Relaxed structures from a DFT study of the gas-phase protolysis Ru(C2H5)Cp(CO)2 + CH3OH → Ru(C2H5)(CH3O)(CO)2 + CpH

They can include metastable forms and fragments. Learned potentials proposed many of the starting structures.

A free molecule (5 C, 8 H, 3 O and 1 Ru atoms, singlet), relaxed in ωB97X-D3(BJ):
17
pbc="F F F"
Ru -0.83 0.782 -0.57
C 0.297 -0.56 0.501
H 0.77 -1.176 -0.284
H 1.087 0.072 0.944
C -0.348 -1.438 1.56
H -0.811 -0.841 2.362
H 0.402 -2.095 2.033
H -1.129 -2.088 1.134
C 2.005 1.198 -1.754
H 2.217 0.873 -2.787
H 2.398 0.43 -1.062
H 2.551 2.141 -1.571
O 0.629 1.398 -1.584
C -2.194 -0.43 -0.78
O -3.006 -1.223 -0.959
C -1.759 1.3 0.929
O -2.28 1.658 1.888

The products' complex (10 C, 14 H, 3 O and 1 Ru atoms, singlet), relaxed in ωB97X-D3(BJ):
28
pbc="F F F"
Ru -0.057 -0.009 -0.956
C 1.72 0.241 -1.949
H 1.693 0.333 -3.042
H 2.351 1.009 -1.489
C 1.961 -1.146 -1.432
H 2.088 -1.916 -2.205
H 2.736 -1.204 -0.656
H 1.048 -1.567 -0.832
C -1.3 -1.392 0.476
H -1.464 -2.278 -0.143
C -0.689 -1.471 1.859
H -1.12 -2.34 2.391
C -1.124 -0.182 2.494
H -0.786 0.146 3.479
C -1.943 0.5 1.67
H -2.405 1.469 1.866
C -2.075 -0.244 0.408
H -2.856 -0.055 -0.332
C -0.759 1.69 -1.246
O -1.163 2.742 -1.444
C -0.94 -0.654 -2.489
O -1.464 -1.031 -3.438
C 1.23 1.817 1.029
H 1.913 1.868 1.899
H 0.299 2.354 1.319
H 1.703 2.406 0.213
O 0.996 0.491 0.685
H 0.406 -1.575 1.867
